Relaxed surfaces of AgZr2P3O12 (R-3c)

Miller indices refer to the conventional cell with roughly a = 8.9 Å, c = 22.6 Å. A slab's termination, or an adsorbate's site, needn't be the most stable one. Unless it was free, the lattice is the bulk crystal's, which may come from another functional.

A (01-12) slab (4 Ag, 48 O, 12 P and 8 Zr atoms), relaxed in r2SCAN+rVV10 with the first 26 atoms held:
72
Lattice="8.8597 0 0 0 9.1342 0 0 0 27.7136" pbc="T T F"
O 5.402 3.94 11.671
O 7.888 8.508 11.671
Zr 4.43 2.118 12.018
Zr 0 6.685 12.018
P 1.285 3.456 12.522
P 3.145 8.023 12.522
O 3.485 0.38 12.554
O 2.81 3.312 12.6
O 0.945 4.947 12.554
O 1.619 7.88 12.6
O 0.647 2.738 13.719
O 3.782 7.306 13.719
Ag 0 0.27 13.857
Ag 4.43 4.838 13.857
O 5.077 2.37 13.995
O 8.212 6.937 13.995
O 7.24 1.796 15.114
O 6.049 6.363 15.114
O 5.375 0.161 15.16
P 5.714 1.652 15.192
O 7.915 4.728 15.16
P 7.575 6.219 15.192
Zr 0 2.99 15.695
Zr 4.43 7.558 15.695
O 0.972 1.168 16.043
O 3.458 5.735 16.043
O 3.893 2.032 7.623
O 0.545 6.626 7.647
Ag 0.807 8.702 8.065
O 1.63 1.519 8.734
P 3.243 1.393 8.764
O 0.944 4.392 8.752
P 1.238 5.92 8.778
O 2.779 6.127 8.754
O 3.467 8.961 8.843
Zr 0.077 2.71 9.439
Zr 4.341 7.236 9.434
O 7.869 0.925 9.679
O 5.462 5.52 9.701
O 7.216 3.737 9.913
O 6.099 8.295 9.881
O 3.634 1.937 10.169
O 0.75 6.458 10.153
P 6.983 0.132 10.668
P 6.308 4.71 10.688
O 0.767 2.758 11.257
O 3.67 7.313 11.269
O 6.135 1.104 11.49
O 7.163 5.658 11.535
O 1.705 4.004 16.224
O 2.733 8.584 16.179
O 8.1 6.929 16.445
O 5.197 2.35 16.457
P 1.878 0.398 17.026
P 2.554 4.976 17.046
O 8.063 3.171 17.545
O 5.18 7.784 17.561
O 2.787 1.371 17.8
O 1.669 5.947 17.833
O 3.439 4.183 18.034
O 1.032 8.723 18.012
Zr 4.507 2.398 18.274
Zr 8.771 7.006 18.279
P 7.673 3.715 18.95
O 7.897 5.281 18.871
P 5.668 8.322 18.936
O 5.374 0.716 18.962
O 6.06 3.589 18.979
O 7.208 8.115 18.959
Ag 5.237 5.54 19.649
O 8.322 3.076 20.091
O 4.975 7.616 20.066

A (10-14) slab (6 Ag, 72 O, 18 P and 12 Zr atoms), relaxed in r2SCAN+rVV10:
108
Lattice="8.8597 0 0 0 12.7251 0 0 0 28.3087" pbc="T T F"
O 4.11 0.93 7.507
O 3.92 3.485 7.472
O 4.75 7.293 7.507
O 4.94 9.847 7.472
O 1.87 2.034 7.906
O 6.99 8.396 7.906
Zr 4.595 5.327 8.015
Zr 4.265 11.689 8.015
P 3.333 2.167 8.121
P 5.527 8.53 8.121
O 6.341 4.855 8.626
O 2.519 11.217 8.626
O 7.783 2.793 8.837
O 1.077 9.156 8.837
O 3.697 2.225 9.634
P 7.13 3.871 9.614
O 3.579 5.596 9.618
O 5.163 8.588 9.634
P 1.73 10.233 9.614
O 5.28 11.959 9.618
Ag 0.587 1.514 9.713
Ag 8.273 7.877 9.713
O 8.053 4.822 10.381
O 0.807 11.184 10.381
O 6.058 3.358 10.597
O 2.801 9.72 10.597
P 3.153 5.71 11.121
O 1.656 5.873 11.139
P 5.706 12.072 11.121
O 7.203 12.235 11.139
Zr 4.447 2.577 11.519
Zr 4.413 8.939 11.519
O 5.011 0.565 11.711
O 3.848 6.928 11.711
O 3.621 4.45 11.822
O 5.239 10.812 11.822
O 0.667 0.851 12.003
O 8.192 7.213 12.003
Zr 0.004 5.224 12.22
Zr 8.856 11.587 12.22
O 0.78 3.315 12.33
O 8.08 9.678 12.33
O 2.824 1.893 12.663
O 6.036 8.255 12.663
P 1.304 1.976 12.85
P 7.556 8.339 12.85
O 7.185 4.611 13.22
O 1.675 10.974 13.22
O 5.439 2.8 13.347
O 3.42 9.162 13.347
O 0.966 5.746 13.986
O 7.894 12.109 13.986
Ag 4.43 0.582 14.154
P 6.319 3.764 14.154
Ag 4.43 6.945 14.154
P 2.54 10.126 14.154
O 0.966 1.781 14.323
O 7.894 8.144 14.323
O 5.439 4.728 14.962
O 3.42 11.09 14.962
O 7.185 2.916 15.089
O 1.675 9.279 15.089
P 1.304 5.551 15.459
P 7.556 11.914 15.459
O 2.824 5.634 15.646
O 6.036 11.997 15.646
O 0.78 4.212 15.978
O 8.08 10.575 15.978
Zr 0.004 2.303 16.088
Zr 8.856 8.666 16.088
O 8.192 0.314 16.306
O 0.667 6.677 16.306
O 3.621 3.078 16.487
O 5.239 9.44 16.487
O 3.848 0.6 16.597
O 5.011 6.962 16.597
Zr 4.447 4.95 16.79
Zr 4.413 11.313 16.79
O 1.656 1.655 17.17
P 3.153 1.818 17.188
O 7.203 8.017 17.17
P 5.706 8.18 17.188
O 6.058 4.17 17.711
O 2.801 10.532 17.711
O 8.053 2.706 17.928
O 0.807 9.068 17.928
Ag 0.587 6.013 18.596
Ag 8.273 12.375 18.596
O 3.579 1.931 18.691
P 7.13 3.657 18.695
O 3.697 5.302 18.675
O 5.28 8.294 18.691
P 1.73 10.019 18.695
O 5.163 11.665 18.675
O 7.783 4.734 19.472
O 1.077 11.096 19.472
O 6.341 2.672 19.682
O 2.519 9.035 19.682
P 3.333 5.36 20.187
P 5.527 11.723 20.187
Zr 4.595 2.2 20.294
Zr 4.265 8.563 20.294
O 1.87 5.494 20.403
O 6.99 11.856 20.403
O 4.75 0.234 20.802
O 3.92 4.043 20.837
O 4.11 6.597 20.802
O 4.94 10.405 20.837

A (01-12) slab (6 Ag, 72 O, 18 P and 12 Zr atoms), relaxed in r2SCAN+rVV10 with the first 42 atoms held:
108
Lattice="8.8597 0 0 0 9.1342 0 0 0 34.0704" pbc="T T F"
O 0.647 2.738 13.719
O 3.782 7.306 13.719
Ag 0 0.27 13.857
Ag 4.43 4.838 13.857
O 5.077 2.37 13.995
O 8.212 6.937 13.995
O 7.24 1.796 15.114
O 6.049 6.363 15.114
O 5.375 0.161 15.16
P 5.714 1.652 15.192
O 7.915 4.728 15.16
P 7.575 6.219 15.192
Zr 0 2.99 15.695
Zr 4.43 7.558 15.695
O 0.972 1.168 16.043
O 3.458 5.735 16.043
O 1.699 3.996 16.243
O 2.73 8.563 16.243
O 5.185 2.299 16.472
O 8.105 6.866 16.472
P 1.861 0.406 17.035
P 2.569 4.973 17.035
O 8.105 3.08 17.598
O 5.185 7.647 17.598
O 2.73 1.382 17.828
O 1.699 5.949 17.828
O 3.458 4.211 18.027
O 0.972 8.778 18.027
Zr 4.43 2.388 18.375
Zr 0 6.955 18.375
O 5.375 0.65 18.911
P 7.575 3.727 18.879
O 7.915 5.217 18.911
P 5.714 8.294 18.879
O 6.049 3.583 18.956
O 7.24 8.15 18.956
O 8.212 3.009 20.076
O 5.077 7.576 20.076
Ag 0 0.541 20.214
Ag 4.43 5.108 20.214
O 3.782 2.64 20.351
O 0.647 7.207 20.351
O 3.872 2.079 7.629
O 0.52 6.644 7.685
Ag 0.751 8.714 8.089
O 1 4.366 8.641
P 3.22 1.388 8.735
O 1.616 1.523 8.74
O 2.783 6.135 8.74
P 1.251 5.892 8.758
O 3.423 8.958 8.758
Zr 4.303 7.277 9.45
Zr 0.126 2.763 9.479
O 7.835 1.017 9.599
O 5.51 5.615 9.663
O 7.267 3.826 9.84
O 6.043 8.395 9.771
O 3.626 1.869 10.167
O 0.768 6.324 10.177
P 6.978 0.172 10.565
P 6.324 4.75 10.623
O 0.831 2.907 11.283
O 3.628 7.395 11.281
O 6.172 1.098 11.486
O 5.379 3.923 11.509
O 7.924 8.477 11.455
O 7.148 5.642 11.565
Zr 4.456 2.118 11.964
Zr 8.845 6.683 11.992
O 3.485 0.401 12.617
P 1.347 3.526 12.611
O 1.59 7.927 12.624
P 3.112 8.068 12.577
O 2.86 3.345 12.664
O 1 4.998 12.687
O 1.59 2.018 21.446
O 1 4.947 21.384
O 2.86 6.601 21.406
O 3.485 0.41 21.453
P 3.112 1.878 21.493
P 1.347 6.42 21.46
Zr 8.845 3.263 22.078
Zr 4.456 7.828 22.106
O 7.148 4.304 22.505
O 7.924 1.468 22.615
O 5.379 6.022 22.561
O 6.172 8.848 22.584
O 3.628 2.55 22.79
O 0.831 7.039 22.787
P 6.324 5.196 23.447
P 6.978 0.64 23.506
O 0.768 3.622 23.893
O 3.626 8.077 23.904
O 7.267 6.119 24.231
O 6.043 1.55 24.299
O 5.51 4.331 24.408
O 7.835 8.928 24.471
Zr 4.303 2.668 24.621
Zr 0.126 7.182 24.592
O 3.423 0.988 25.312
O 2.783 3.811 25.33
P 1.251 4.054 25.312
O 1.616 8.422 25.33
P 3.22 8.558 25.336
O 1 5.58 25.429
Ag 0.751 1.231 25.981
O 0.52 3.302 26.385
O 3.872 7.867 26.442

A (11-20) slab (6 Ag, 72 O, 18 P and 12 Zr atoms), relaxed in r2SCAN+rVV10:
108
Lattice="9.1342 0 0 0.5409 12.7136 0 0 0 29.4803" pbc="T T F"
O 8.39 2.252 7.376
O 1.015 4.104 7.376
O 6.14 8.085 7.539
O 3.806 10.985 7.539
P 0.135 3.178 8.177
Ag 7.501 0.911 8.712
Ag 1.904 5.446 8.712
P 6.186 7.896 8.978
P 3.76 11.174 8.978
O 1.028 2.304 9.158
O 8.376 4.053 9.158
O 6.761 6.51 9.45
O 3.185 12.56 9.45
O 4.789 7.979 9.717
O 5.157 11.091 9.717
O 7.06 8.959 9.774
O 2.885 10.111 9.774
Zr 2.512 1.627 10.283
Zr 6.893 4.73 10.283
O 6.635 0.16 10.575
O 2.77 6.197 10.575
Zr 3.082 8.349 10.637
Zr 6.863 10.722 10.637
O 6.62 2.674 10.774
O 2.784 3.683 10.774
O 4.475 1.403 10.965
O 4.93 4.954 10.965
P 5.966 1.396 11.287
P 3.439 4.961 11.287
O 1.206 8.558 11.524
O 8.739 10.512 11.524
O 1.647 1.012 11.952
O 7.758 5.345 11.952
O 3.96 8.77 12.384
P 0.406 9.535 12.388
O 5.985 10.301 12.384
O 6.198 1.226 12.797
O 3.207 5.131 12.797
P 4.973 9.535 13.24
O 8.569 8.739 13.288
O 1.376 10.331 13.288
P 1.446 1.267 13.449
P 7.958 5.09 13.449
O 9.077 1.239 13.697
O 0.328 5.118 13.697
O 2.043 2.621 13.821
O 7.361 3.736 13.821
O 5.695 8.506 14.105
O 4.251 10.564 14.105
O 2.144 0.166 14.256
O 7.261 6.191 14.256
Zr 7.315 1.799 14.502
Zr 2.09 4.558 14.502
Ag 4.567 0 14.74
Ag 4.838 6.357 14.74
Zr 7.585 8.156 14.978
Zr 2.36 10.915 14.978
O 2.414 6.523 15.224
O 7.531 12.548 15.224
O 5.425 2.15 15.375
O 3.98 4.207 15.375
O 2.314 8.978 15.66
O 7.632 10.092 15.66
O 9.347 7.595 15.783
O 0.598 11.475 15.783
P 1.717 7.624 16.031
P 8.229 11.446 16.031
O 8.299 2.383 16.192
P 4.702 3.178 16.241
O 1.106 3.974 16.192
O 6.468 7.583 16.683
O 3.477 11.488 16.683
O 3.69 2.413 17.096
P 0.135 3.178 17.092
O 5.715 3.944 17.096
O 1.917 7.369 17.528
O 8.029 11.702 17.528
O 0.936 2.201 17.956
O 8.469 4.155 17.956
P 6.236 7.753 18.193
P 3.709 11.318 18.193
O 4.745 7.759 18.515
O 5.2 11.311 18.515
O 6.891 9.031 18.707
O 3.055 10.039 18.707
Zr 2.812 1.992 18.844
Zr 6.593 4.365 18.844
O 6.905 6.517 18.905
O 3.041 12.554 18.905
Zr 2.782 7.983 19.197
Zr 7.163 11.087 19.197
O 6.79 2.602 19.706
O 2.615 3.754 19.706
O 4.518 1.622 19.763
O 4.887 4.735 19.763
O 6.49 0.153 20.03
O 2.914 6.204 20.03
O 1.299 8.661 20.323
O 8.647 10.41 20.323
P 5.915 1.54 20.502
P 3.489 4.817 20.502
Ag 7.771 7.267 20.768
Ag 2.174 11.803 20.768
P 0.406 9.535 21.303
O 5.87 1.728 21.941
O 3.535 4.628 21.941
O 8.661 8.609 22.105
O 1.285 10.461 22.105
